Relaxed structures from a DFT study of the reaction WCl4* → WCl3* + Cl* (further dissociation; following WCl5 → WCl4* + Cl*; the grafted W is bonded to four Mo of the surface) on bare Mo(110)

They can include metastable forms and reference structures, such as a clean host or a free molecule. Learned potentials proposed many of the starting structures, and made any amorphous part.

A slab (Cl5Mo64W, net moment 0.6 μB), relaxed in r2SCAN+rVV10 with the first 32 atoms held:
70
Lattice="10.8912 0 0 -3.6304 10.2683 0 0 0 22.5" pbc="T T F"
Mo 0.908 1.284 6
Mo 3.63 1.284 6
Mo 6.353 1.284 6
Mo 9.076 1.284 6
Mo 0 3.851 6
Mo 2.723 3.851 6
Mo 5.446 3.851 6
Mo 8.168 3.851 6
Mo -0.908 6.418 6
Mo 1.815 6.418 6
Mo 4.538 6.418 6
Mo 7.261 6.418 6
Mo -1.815 8.985 6
Mo 0.908 8.985 6
Mo 3.63 8.985 6
Mo 6.353 8.985 6
Mo 0 0 8.223
Mo 2.723 0 8.223
Mo 5.446 0 8.223
Mo 8.168 0 8.223
Mo -0.908 2.567 8.223
Mo 1.815 2.567 8.223
Mo 4.538 2.567 8.223
Mo 7.261 2.567 8.223
Mo -1.815 5.134 8.223
Mo 0.908 5.134 8.223
Mo 3.63 5.134 8.223
Mo 6.353 5.134 8.223
Mo -2.723 7.701 8.223
Mo 0 7.701 8.223
Mo 2.723 7.701 8.223
Mo 5.446 7.701 8.223
Mo 3.626 1.289 10.415
Mo 5.463 3.882 10.447
Mo -1.837 8.953 10.424
Mo 3.634 8.987 10.439
Mo 6.344 9.013 10.427
Mo 0.92 1.278 10.468
Mo 6.351 1.306 10.455
Mo 9.068 1.295 10.466
Mo 0.022 3.837 10.468
Mo 2.727 3.828 10.463
Mo 8.179 3.848 10.458
Mo -0.898 6.406 10.456
Mo 1.808 6.418 10.467
Mo 4.528 6.423 10.458
Mo 7.251 6.426 10.485
Mo 0.893 8.979 10.451
Mo 8.154 7.707 12.529
Mo 10.845 0.005 12.575
Mo -0.9 2.574 12.585
Mo 4.547 2.578 12.638
Mo 7.263 2.564 12.647
Mo -1.802 5.125 12.59
Mo 0.933 5.12 12.59
Mo 6.426 5.127 12.577
Mo 3.593 5.184 12.601
Mo -0.003 7.672 12.632
Mo 2.665 7.742 12.585
Mo 5.402 7.742 12.612
Mo -0.94 10.247 12.602
Mo 1.837 10.245 12.602
Mo 4.542 10.246 12.575
Mo 1.836 2.54 12.763
Cl 5.09 6.072 14.503
W 3.871 1.025 14.67
Cl 5.549 2.814 14.932
Cl -0.992 9.109 14.858
Cl 2.142 9.882 15.098
Cl 2.002 2.387 15.309

A slab (Cl5Mo64W), relaxed in r2SCAN+rVV10 with the first 32 atoms held:
70
Lattice="10.8912 0 0 -3.6304 10.2683 0 0 0 22.5" pbc="T T F"
Mo 0.908 1.284 6
Mo 3.63 1.284 6
Mo 6.353 1.284 6
Mo 9.076 1.284 6
Mo 0 3.851 6
Mo 2.723 3.851 6
Mo 5.446 3.851 6
Mo 8.168 3.851 6
Mo -0.908 6.418 6
Mo 1.815 6.418 6
Mo 4.538 6.418 6
Mo 7.261 6.418 6
Mo -1.815 8.985 6
Mo 0.908 8.985 6
Mo 3.63 8.985 6
Mo 6.353 8.985 6
Mo 0 0 8.223
Mo 2.723 0 8.223
Mo 5.446 0 8.223
Mo 8.168 0 8.223
Mo -0.908 2.567 8.223
Mo 1.815 2.567 8.223
Mo 4.538 2.567 8.223
Mo 7.261 2.567 8.223
Mo -1.815 5.134 8.223
Mo 0.908 5.134 8.223
Mo 3.63 5.134 8.223
Mo 6.353 5.134 8.223
Mo -2.723 7.701 8.223
Mo 0 7.701 8.223
Mo 2.723 7.701 8.223
Mo 5.446 7.701 8.223
Mo 3.631 1.286 10.42
Mo 5.47 3.876 10.442
Mo -0.898 6.409 10.445
Mo 1.818 6.414 10.45
Mo -1.847 8.962 10.423
Mo 3.631 8.993 10.448
Mo 6.343 9.01 10.44
Mo 0.909 1.272 10.474
Mo 6.347 1.298 10.47
Mo 9.074 1.286 10.476
Mo 0.008 3.842 10.451
Mo 2.729 3.835 10.45
Mo 8.177 3.845 10.452
Mo 4.531 6.421 10.462
Mo 7.255 6.424 10.488
Mo 0.893 8.993 10.451
Mo -2.711 7.693 12.531
Mo -0.91 2.581 12.587
Mo 4.551 2.574 12.634
Mo -1.799 5.118 12.591
Mo 0.922 5.138 12.584
Mo 6.428 5.119 12.577
Mo 3.612 5.187 12.588
Mo 0.007 7.651 12.563
Mo 2.666 7.735 12.578
Mo 5.397 7.738 12.611
Mo -0.941 10.243 12.609
Mo 4.537 10.239 12.582
Mo 10.878 0.025 12.663
Mo 7.251 2.541 12.678
Mo 1.81 2.625 12.67
Mo 1.799 10.206 12.66
Cl 5.099 6.046 14.51
W 3.62 1.219 14.626
Cl 5.639 2.71 14.906
Cl -2.065 9.944 14.851
Cl 1.961 2.841 15.212
Cl 1.624 9.829 15.198

A slab (Cl5Mo64W), relaxed in r2SCAN+rVV10 with the first 32 atoms held:
70
Lattice="10.8912 0 0 -3.6304 10.2683 0 0 0 22.5" pbc="T T F"
Mo 0.908 1.284 6
Mo 3.63 1.284 6
Mo 6.353 1.284 6
Mo 9.076 1.284 6
Mo 0 3.851 6
Mo 2.723 3.851 6
Mo 5.446 3.851 6
Mo 8.168 3.851 6
Mo -0.908 6.418 6
Mo 1.815 6.418 6
Mo 4.538 6.418 6
Mo 7.261 6.418 6
Mo -1.815 8.985 6
Mo 0.908 8.985 6
Mo 3.63 8.985 6
Mo 6.353 8.985 6
Mo 0 0 8.223
Mo 2.723 0 8.223
Mo 5.446 0 8.223
Mo 8.168 0 8.223
Mo -0.908 2.567 8.223
Mo 1.815 2.567 8.223
Mo 4.538 2.567 8.223
Mo 7.261 2.567 8.223
Mo -1.815 5.134 8.223
Mo 0.908 5.134 8.223
Mo 3.63 5.134 8.223
Mo 6.353 5.134 8.223
Mo -2.723 7.701 8.223
Mo 0 7.701 8.223
Mo 2.723 7.701 8.223
Mo 5.446 7.701 8.223
Mo 6.341 1.252 10.427
Mo 9.062 1.284 10.443
Mo 5.471 3.834 10.447
Mo -0.887 6.451 10.43
Mo -1.804 8.983 10.417
Mo 0.898 9.003 10.444
Mo 3.626 8.959 10.421
Mo 0.908 1.289 10.469
Mo 3.617 1.295 10.464
Mo 2.728 3.844 10.46
Mo 8.149 3.846 10.465
Mo 0.006 3.872 10.454
Mo 1.811 6.421 10.457
Mo 4.559 6.401 10.468
Mo 7.276 6.422 10.477
Mo 6.355 8.979 10.458
Mo 1.843 10.21 12.527
Mo -3.587 10.254 12.533
Mo 7.16 2.499 12.62
Mo 1.722 2.613 12.643
Mo 4.519 2.569 12.621
Mo 1.02 5.102 12.635
Mo 3.623 5.144 12.578
Mo 2.75 7.677 12.559
Mo 8.133 7.717 12.618
Mo -0.076 7.751 12.601
Mo 5.367 7.773 12.629
Mo -0.883 10.247 12.626
Mo 4.569 10.234 12.604
Mo 9.961 2.568 12.675
Mo -1.736 5.163 12.659
Mo 6.425 5.104 12.794
Cl 3.028 1.655 14.546
W 7.971 3.925 14.511
Cl -0.143 6.172 14.546
Cl 8.557 1.504 14.642
Cl 6.625 7.032 14.582
Cl 7.712 4.496 16.718

A slab (Cl5Mo64W), relaxed in r2SCAN+rVV10 with the first 32 atoms held:
70
Lattice="10.8912 0 0 -3.6304 10.2683 0 0 0 22.5" pbc="T T F"
Mo 0.908 1.284 6
Mo 3.63 1.284 6
Mo 6.353 1.284 6
Mo 9.076 1.284 6
Mo 0 3.851 6
Mo 2.723 3.851 6
Mo 5.446 3.851 6
Mo 8.168 3.851 6
Mo -0.908 6.418 6
Mo 1.815 6.418 6
Mo 4.538 6.418 6
Mo 7.261 6.418 6
Mo -1.815 8.985 6
Mo 0.908 8.985 6
Mo 3.63 8.985 6
Mo 6.353 8.985 6
Mo 0 0 8.223
Mo 2.723 0 8.223
Mo 5.446 0 8.223
Mo 8.168 0 8.223
Mo -0.908 2.567 8.223
Mo 1.815 2.567 8.223
Mo 4.538 2.567 8.223
Mo 7.261 2.567 8.223
Mo -1.815 5.134 8.223
Mo 0.908 5.134 8.223
Mo 3.63 5.134 8.223
Mo 6.353 5.134 8.223
Mo -2.723 7.701 8.223
Mo 0 7.701 8.223
Mo 2.723 7.701 8.223
Mo 5.446 7.701 8.223
Mo 0.911 1.269 10.431
Mo 6.345 1.271 10.438
Mo 8.162 3.881 10.449
Mo -0.899 6.421 10.435
Mo 4.547 6.429 10.438
Mo 7.268 6.43 10.437
Mo 3.615 1.288 10.456
Mo 9.086 1.276 10.453
Mo -0.003 3.849 10.483
Mo 2.733 3.845 10.489
Mo 5.447 3.825 10.452
Mo 1.813 6.412 10.453
Mo -1.812 8.986 10.46
Mo 0.901 8.982 10.458
Mo 3.641 8.97 10.458
Mo 6.344 8.989 10.451
Mo -2.704 7.714 12.538
Mo 2.716 0.035 12.594
Mo 5.43 0.006 12.553
Mo -0.863 2.488 12.566
Mo 1.861 2.541 12.643
Mo 7.273 2.557 12.587
Mo 3.576 5.132 12.575
Mo 0.822 5.196 12.617
Mo 6.322 5.172 12.612
Mo 0.031 7.7 12.578
Mo 2.705 7.711 12.578
Mo 4.583 10.22 12.623
Mo -3.591 10.258 12.583
Mo 4.606 2.52 12.738
Mo -1.796 5.146 12.7
Mo 5.41 7.716 12.654
Cl 2.06 4.269 14.534
W 6.926 3.912 14.643
Cl 8.309 1.745 14.752
Cl 5.749 6.145 14.904
Cl 8.96 5.033 15.225
Cl 4.956 2.693 15.283

A slab (Cl5Mo64W), relaxed in r2SCAN+rVV10 with the first 32 atoms held:
70
Lattice="10.8912 0 0 -3.6304 10.2683 0 0 0 22.5" pbc="T T F"
Mo 0.908 1.284 6
Mo 3.63 1.284 6
Mo 6.353 1.284 6
Mo 9.076 1.284 6
Mo 0 3.851 6
Mo 2.723 3.851 6
Mo 5.446 3.851 6
Mo 8.168 3.851 6
Mo -0.908 6.418 6
Mo 1.815 6.418 6
Mo 4.538 6.418 6
Mo 7.261 6.418 6
Mo -1.815 8.985 6
Mo 0.908 8.985 6
Mo 3.63 8.985 6
Mo 6.353 8.985 6
Mo 0 0 8.223
Mo 2.723 0 8.223
Mo 5.446 0 8.223
Mo 8.168 0 8.223
Mo -0.908 2.567 8.223
Mo 1.815 2.567 8.223
Mo 4.538 2.567 8.223
Mo 7.261 2.567 8.223
Mo -1.815 5.134 8.223
Mo 0.908 5.134 8.223
Mo 3.63 5.134 8.223
Mo 6.353 5.134 8.223
Mo -2.723 7.701 8.223
Mo 0 7.701 8.223
Mo 2.723 7.701 8.223
Mo 5.446 7.701 8.223
Mo 0.886 1.258 10.425
Mo 5.439 3.839 10.425
Mo 8.152 3.836 10.446
Mo -0.87 6.443 10.415
Mo 4.543 6.437 10.439
Mo 7.285 6.425 10.448
Mo -1.824 8.991 10.421
Mo 3.652 8.985 10.445
Mo 3.618 1.285 10.468
Mo 6.345 1.272 10.454
Mo 9.066 1.283 10.465
Mo 0.011 3.837 10.451
Mo 2.715 3.855 10.457
Mo 1.825 6.414 10.481
Mo 0.913 8.995 10.476
Mo 6.363 8.963 10.464
Mo 2.698 0.037 12.632
Mo 4.566 2.524 12.625
Mo 1.707 2.598 12.593
Mo 3.63 5.046 12.586
Mo -1.72 5.136 12.552
Mo 6.285 5.124 12.611
Mo -2.709 7.668 12.64
Mo 2.754 7.683 12.644
Mo 5.374 7.707 12.64
Mo -0.09 7.76 12.551
Mo 1.887 10.244 12.573
Mo 4.568 10.244 12.575
Mo -3.59 10.257 12.559
Mo -0.88 2.521 12.664
Mo 7.239 2.634 12.687
Mo 0.927 5.181 12.765
W 7.865 4.51 14.469
Cl 4.225 0.803 14.552
Cl 2.354 4.021 14.573
Cl 1.178 7.096 14.56
Cl 6.792 6.758 14.76
Cl 8.551 2.234 14.894

A slab (Cl5Mo64W), relaxed in r2SCAN+rVV10 with the first 32 atoms held:
70
Lattice="10.8912 0 0 -3.6304 10.2683 0 0 0 22.5" pbc="T T F"
Mo 0.908 1.284 6
Mo 3.63 1.284 6
Mo 6.353 1.284 6
Mo 9.076 1.284 6
Mo 0 3.851 6
Mo 2.723 3.851 6
Mo 5.446 3.851 6
Mo 8.168 3.851 6
Mo -0.908 6.418 6
Mo 1.815 6.418 6
Mo 4.538 6.418 6
Mo 7.261 6.418 6
Mo -1.815 8.985 6
Mo 0.908 8.985 6
Mo 3.63 8.985 6
Mo 6.353 8.985 6
Mo 0 0 8.223
Mo 2.723 0 8.223
Mo 5.446 0 8.223
Mo 8.168 0 8.223
Mo -0.908 2.567 8.223
Mo 1.815 2.567 8.223
Mo 4.538 2.567 8.223
Mo 7.261 2.567 8.223
Mo -1.815 5.134 8.223
Mo 0.908 5.134 8.223
Mo 3.63 5.134 8.223
Mo 6.353 5.134 8.223
Mo -2.723 7.701 8.223
Mo 0 7.701 8.223
Mo 2.723 7.701 8.223
Mo 5.446 7.701 8.223
Mo 0.89 1.265 10.42
Mo 5.435 3.842 10.431
Mo 8.145 3.84 10.445
Mo -0.868 6.44 10.418
Mo 4.551 6.433 10.429
Mo 7.291 6.428 10.443
Mo -1.821 8.993 10.435
Mo 3.617 1.287 10.48
Mo 6.335 1.269 10.457
Mo 9.062 1.285 10.461
Mo 0.008 3.86 10.478
Mo 2.716 3.861 10.467
Mo 1.833 6.409 10.453
Mo 0.901 8.996 10.479
Mo 3.639 8.978 10.455
Mo 6.355 8.972 10.453
Mo 0.021 7.698 12.529
Mo 2.68 0.053 12.623
Mo 4.579 2.534 12.643
Mo 10.003 2.478 12.628
Mo 1.706 2.585 12.616
Mo 3.576 5.111 12.6
Mo 6.282 5.126 12.609
Mo -1.747 5.178 12.579
Mo 2.73 7.686 12.578
Mo 5.407 7.706 12.636
Mo 8.153 7.724 12.59
Mo 1.878 10.222 12.61
Mo 4.553 10.234 12.577
Mo -3.599 10.259 12.564
Mo 7.213 2.619 12.689
Mo 0.894 5.155 12.756
W 7.798 4.465 14.479
Cl 4.194 0.805 14.556
Cl 2.39 4.06 14.575
Cl 6.82 6.766 14.748
Cl 8.591 2.193 14.855
Cl -0.649 5.482 14.918
